Relaxed structures: Cs2Na2HfTe4

In Cs2Na2HfTe4, every Cs atom was replaced by Li, K or Rb. Each began in the structure of Cs2Na2HfTe4, and the atoms and the lattice relaxed within its symmetry.

Cs2Na2HfTe4 (C222), relaxed in r2SCAN (our DFT code):
{"group": "C222", "cell": {"a": 7.272, "b": 15.302, "c": 7.197}, "sites": [["Cs", "4k", 0.25, 0.25, 0.2586], ["Hf", "2b", 0, 0.5, 0], ["Na", "2a", 0, 0, 0], ["Na", "2c", 0, 0.5, 0.5], ["Te", "8l", 0.2141, 0.3928, 0.7856]]}

Cs2Na2HfTe4 (C222), relaxed in LDA (VASP):
{"group": "C222", "cell": {"a": 7.032, "b": 14.58, "c": 6.931}, "sites": [["Cs", "4k", 0.25, 0.25, 0.2681], ["Hf", "2b", 0, 0.5, 0], ["Na", "2a", 0, 0, 0], ["Na", "2c", 0, 0.5, 0.5], ["Te", "8l", 0.2181, 0.387, 0.7825]]}

Cs2Na2HfTe4 (C222), relaxed in r2SCAN+D3(BJ) (our DFT code):
{"group": "C222", "cell": {"a": 7.181, "b": 15.073, "c": 7.096}, "sites": [["Cs", "4k", 0.25, 0.25, 0.2654], ["Hf", "2b", 0, 0.5, 0], ["Na", "2a", 0, 0, 0], ["Na", "2c", 0, 0.5, 0.5], ["Te", "8l", 0.2169, 0.3912, 0.7833]]}

Cs2Na2HfTe4 (C222), relaxed in MS0 (VASP):
{"group": "C222", "cell": {"a": 7.299, "b": 15.347, "c": 7.197}, "sites": [["Cs", "4k", 0.25, 0.25, 0.2585], ["Hf", "2b", 0, 0.5, 0], ["Na", "2a", 0, 0, 0], ["Na", "2c", 0, 0.5, 0.5], ["Te", "8l", 0.2131, 0.3937, 0.7863]]}

Cs2Na2HfTe4 (C222), relaxed in HISS (our DFT code):
{"group": "C222", "cell": {"a": 7.306, "b": 15.313, "c": 7.252}, "sites": [["Cs", "4k", 0.25, 0.25, 0.2507], ["Hf", "2b", 0, 0.5, 0], ["Na", "2a", 0, 0, 0], ["Na", "2c", 0, 0.5, 0.5], ["Te", "8l", 0.2116, 0.3931, 0.7878]]}

Cs2Na2HfTe4 (C222), relaxed in rev-vdW-DF2 (CP2K):
{"group": "C222", "cell": {"a": 7.224, "b": 15.056, "c": 7.129}, "sites": [["Cs", "4k", 0.25, 0.25, 0.2649], ["Hf", "2b", 0, 0.5, 0], ["Na", "2a", 0, 0, 0], ["Na", "2c", 0, 0.5, 0.5], ["Te", "8l", 0.217, 0.39, 0.7835]]}

Li2Na2HfTe4 (C222), unstable to distortion according to a learned potential, relaxed in PBEsol (our DFT code):
{"group": "C222", "cell": {"a": 7.591, "b": 16.023, "c": 7.754}, "sites": [["Hf", "2b", 0, 0.5, 0], ["Li", "4k", 0.25, 0.25, 0.8486], ["Na", "2a", 0, 0, 0], ["Na", "2c", 0, 0.5, 0.5], ["Te", "8l", 0.2104, 0.4086, 0.7888]]}

Li2Na2HfTe4 (C222), unstable to distortion according to a learned potential, relaxed in LDA (VASP):
{"group": "C222", "cell": {"a": 7.41, "b": 15.818, "c": 7.56}, "sites": [["Hf", "2b", 0, 0.5, 0], ["Li", "4k", 0.25, 0.25, 0.8646], ["Na", "2a", 0, 0, 0], ["Na", "2c", 0, 0.5, 0.5], ["Te", "8l", 0.2137, 0.4075, 0.7851]]}

Li2Na2HfTe4 (C222), unstable to distortion according to a learned potential, relaxed in HSE06 (our DFT code):
{"group": "C222", "cell": {"a": 7.684, "b": 16.075, "c": 7.835}, "sites": [["Hf", "2b", 0, 0.5, 0], ["Li", "4k", 0.25, 0.25, 0.8405], ["Na", "2a", 0, 0, 0], ["Na", "2c", 0, 0.5, 0.5], ["Te", "8l", 0.2097, 0.4088, 0.7898]]}

Li2Na2HfTe4 (C222), unstable to distortion according to a learned potential, relaxed in HISS (our DFT code):
{"group": "C222", "cell": {"a": 7.71, "b": 16.075, "c": 7.857}, "sites": [["Hf", "2b", 0, 0.5, 0], ["Li", "4k", 0.25, 0.25, 0.8385], ["Na", "2a", 0, 0, 0], ["Na", "2c", 0, 0.5, 0.5], ["Te", "8l", 0.2087, 0.4092, 0.7909]]}

Li2Na2HfTe4 (C222), unstable to distortion according to a learned potential, relaxed in rev-vdW-DF2 (CP2K):
{"group": "C222", "cell": {"a": 7.569, "b": 16.072, "c": 7.722}, "sites": [["Hf", "2b", 0, 0.5, 0], ["Li", "4k", 0.25, 0.25, 0.8659], ["Na", "2a", 0, 0, 0], ["Na", "2c", 0, 0.5, 0.5], ["Te", "8l", 0.2126, 0.4074, 0.7858]]}

K2Na2HfTe4 (C222), unstable to distortion according to a learned potential, relaxed in PBEsol (our DFT code):
{"group": "C222", "cell": {"a": 6.973, "b": 14.652, "c": 7.135}, "sites": [["Hf", "2b", 0, 0.5, 0], ["K", "4k", 0.25, 0.25, 0.213], ["Na", "2a", 0, 0, 0], ["Na", "2c", 0, 0.5, 0.5], ["Te", "8l", 0.2147, 0.385, 0.7851]]}

K2Na2HfTe4 (C222), unstable to distortion according to a learned potential, relaxed in LDA (VASP):
{"group": "C222", "cell": {"a": 6.811, "b": 14.356, "c": 6.85}, "sites": [["Hf", "2b", 0, 0.5, 0], ["K", "4k", 0.25, 0.25, 0.2318], ["Na", "2a", 0, 0, 0], ["Na", "2c", 0, 0.5, 0.5], ["Te", "8l", 0.2188, 0.3821, 0.7805]]}

K2Na2HfTe4 (C222), unstable to distortion according to a learned potential, relaxed in MS0 (VASP):
{"group": "C222", "cell": {"a": 7.059, "b": 14.968, "c": 7.146}, "sites": [["Hf", "2b", 0, 0.5, 0], ["K", "4k", 0.25, 0.25, 0.2155], ["Na", "2a", 0, 0, 0], ["Na", "2c", 0, 0.5, 0.5], ["Te", "8l", 0.214, 0.3881, 0.7852]]}

K2Na2HfTe4 (C222), unstable to distortion according to a learned potential, relaxed in HSE06 (our DFT code):
{"group": "C222", "cell": {"a": 7.079, "b": 15.035, "c": 7.309}, "sites": [["Hf", "2b", 0, 0.5, 0], ["K", "4k", 0.25, 0.25, 0.1992], ["Na", "2a", 0, 0, 0], ["Na", "2c", 0, 0.5, 0.5], ["Te", "8l", 0.2126, 0.3888, 0.7874]]}

K2Na2HfTe4 (C222), unstable to distortion according to a learned potential, relaxed in HISS (our DFT code):
{"group": "C222", "cell": {"a": 7.09, "b": 15.011, "c": 7.325}, "sites": [["Hf", "2b", 0, 0.5, 0], ["K", "4k", 0.25, 0.25, 0.1995], ["Na", "2a", 0, 0, 0], ["Na", "2c", 0, 0.5, 0.5], ["Te", "8l", 0.2118, 0.3891, 0.7884]]}

K2Na2HfTe4 (C222), unstable to distortion according to a learned potential, relaxed in rev-vdW-DF2 (CP2K):
{"group": "C222", "cell": {"a": 6.991, "b": 14.777, "c": 7.016}, "sites": [["Hf", "2b", 0, 0.5, 0], ["K", "4k", 0.25, 0.25, 0.2317], ["Na", "2a", 0, 0, 0], ["Na", "2c", 0, 0.5, 0.5], ["Te", "8l", 0.2177, 0.3844, 0.7814]]}

Rb2Na2HfTe4 (C222), unstable to distortion according to a learned potential, relaxed in PBEsol (our DFT code):
{"group": "C222", "cell": {"a": 7.084, "b": 14.733, "c": 7.077}, "sites": [["Hf", "2b", 0, 0.5, 0], ["Na", "2a", 0, 0, 0], ["Na", "2c", 0, 0.5, 0.5], ["Rb", "4k", 0.25, 0.25, 0.241], ["Te", "8l", 0.2146, 0.3865, 0.7847]]}

Rb2Na2HfTe4 (C222), unstable to distortion according to a learned potential, relaxed in LDA (VASP):
{"group": "C222", "cell": {"a": 6.92, "b": 14.422, "c": 6.848}, "sites": [["Hf", "2b", 0, 0.5, 0], ["Na", "2a", 0, 0, 0], ["Na", "2c", 0, 0.5, 0.5], ["Rb", "4k", 0.25, 0.25, 0.2549], ["Te", "8l", 0.2186, 0.3839, 0.7808]]}

Rb2Na2HfTe4 (C222), unstable to distortion according to a learned potential, relaxed in r2SCAN+D3(BJ) (our DFT code):
{"group": "C222", "cell": {"a": 7.058, "b": 14.848, "c": 7.0}, "sites": [["Hf", "2b", 0, 0.5, 0], ["Na", "2a", 0, 0, 0], ["Na", "2c", 0, 0.5, 0.5], ["Rb", "4k", 0.25, 0.25, 0.2525], ["Te", "8l", 0.2177, 0.3876, 0.7815]]}

Rb2Na2HfTe4 (C222), unstable to distortion according to a learned potential, relaxed in MS0 (VASP):
{"group": "C222", "cell": {"a": 7.191, "b": 15.058, "c": 7.115}, "sites": [["Hf", "2b", 0, 0.5, 0], ["Na", "2a", 0, 0, 0], ["Na", "2c", 0, 0.5, 0.5], ["Rb", "4k", 0.25, 0.25, 0.244], ["Te", "8l", 0.2137, 0.39, 0.785]]}

Rb2Na2HfTe4 (C222), unstable to distortion according to a learned potential, relaxed in HSE06 (our DFT code):
{"group": "C222", "cell": {"a": 7.184, "b": 15.161, "c": 7.244}, "sites": [["Hf", "2b", 0, 0.5, 0], ["Na", "2a", 0, 0, 0], ["Na", "2c", 0, 0.5, 0.5], ["Rb", "4k", 0.25, 0.25, 0.2284], ["Te", "8l", 0.2128, 0.3905, 0.7866]]}

Rb2Na2HfTe4 (C222), unstable to distortion according to a learned potential, relaxed in HISS (our DFT code):
{"group": "C222", "cell": {"a": 7.189, "b": 15.111, "c": 7.249}, "sites": [["Hf", "2b", 0, 0.5, 0], ["Na", "2a", 0, 0, 0], ["Na", "2c", 0, 0.5, 0.5], ["Rb", "4k", 0.25, 0.25, 0.2286], ["Te", "8l", 0.212, 0.3905, 0.7874]]}

Rb2Na2HfTe4 (C222), unstable to distortion according to a learned potential, relaxed in rev-vdW-DF2 (CP2K):
{"group": "C222", "cell": {"a": 7.101, "b": 14.861, "c": 7.032}, "sites": [["Hf", "2b", 0, 0.5, 0], ["Na", "2a", 0, 0, 0], ["Na", "2c", 0, 0.5, 0.5], ["Rb", "4k", 0.25, 0.25, 0.252], ["Te", "8l", 0.2174, 0.3864, 0.7819]]}

Rb2Na2HfTe4 (C222), held on the lattice of Cs2Na2HfTe4, relaxed in r2SCAN (our DFT code):
{"group": "C222", "cell": {"a": 7.271, "b": 15.3, "c": 7.197}, "sites": [["Hf", "2b", 0, 0.5, 0], ["Na", "2a", 0, 0, 0], ["Na", "2c", 0, 0.5, 0.5], ["Rb", "4k", 0.25, 0.25, 0.2326], ["Te", "8l", 0.2122, 0.3913, 0.7866]]}

Rb2Na2HfTe4 (C222), held on the lattice of Cs2Na2HfTe4, relaxed in PBEsol (our DFT code):
{"group": "C222", "cell": {"a": 7.195, "b": 14.908, "c": 7.11}, "sites": [["Hf", "2b", 0, 0.5, 0], ["Na", "2a", 0, 0, 0], ["Na", "2c", 0, 0.5, 0.5], ["Rb", "4k", 0.25, 0.25, 0.2346], ["Te", "8l", 0.2124, 0.3879, 0.7863]]}

Rb2Na2HfTe4 (C222), held on the lattice of Cs2Na2HfTe4, relaxed in LDA (VASP):
{"group": "C222", "cell": {"a": 7.033, "b": 14.58, "c": 6.931}, "sites": [["Hf", "2b", 0, 0.5, 0], ["Na", "2a", 0, 0, 0], ["Na", "2c", 0, 0.5, 0.5], ["Rb", "4k", 0.25, 0.25, 0.2472], ["Te", "8l", 0.2157, 0.3854, 0.7831]]}

Rb2Na2HfTe4 (C222), held on the lattice of Cs2Na2HfTe4, relaxed in MS0 (VASP):
{"group": "C222", "cell": {"a": 7.298, "b": 15.351, "c": 7.198}, "sites": [["Hf", "2b", 0, 0.5, 0], ["Na", "2a", 0, 0, 0], ["Na", "2c", 0, 0.5, 0.5], ["Rb", "4k", 0.25, 0.25, 0.2327], ["Te", "8l", 0.2111, 0.3921, 0.7874]]}

Rb2Na2HfTe4 (C222), held on the lattice of Cs2Na2HfTe4, relaxed in HSE06 (our DFT code):
{"group": "C222", "cell": {"a": 7.304, "b": 15.409, "c": 7.263}, "sites": [["Hf", "2b", 0, 0.5, 0], ["Na", "2a", 0, 0, 0], ["Na", "2c", 0, 0.5, 0.5], ["Rb", "4k", 0.25, 0.25, 0.2215], ["Te", "8l", 0.2106, 0.3922, 0.7882]]}

Rb2Na2HfTe4 (C222), held on the lattice of Cs2Na2HfTe4, relaxed in HISS (our DFT code):
{"group": "C222", "cell": {"a": 7.306, "b": 15.317, "c": 7.254}, "sites": [["Hf", "2b", 0, 0.5, 0], ["Na", "2a", 0, 0, 0], ["Na", "2c", 0, 0.5, 0.5], ["Rb", "4k", 0.25, 0.25, 0.2232], ["Te", "8l", 0.21, 0.3918, 0.7888]]}

Rb2Na2HfTe4 (C222), held on the lattice of Cs2Na2HfTe4, relaxed in rev-vdW-DF2 (CP2K):
{"group": "C222", "cell": {"a": 7.224, "b": 15.054, "c": 7.129}, "sites": [["Hf", "2b", 0, 0.5, 0], ["Na", "2a", 0, 0, 0], ["Na", "2c", 0, 0.5, 0.5], ["Rb", "4k", 0.25, 0.25, 0.2431], ["Te", "8l", 0.2144, 0.3881, 0.7844]]}
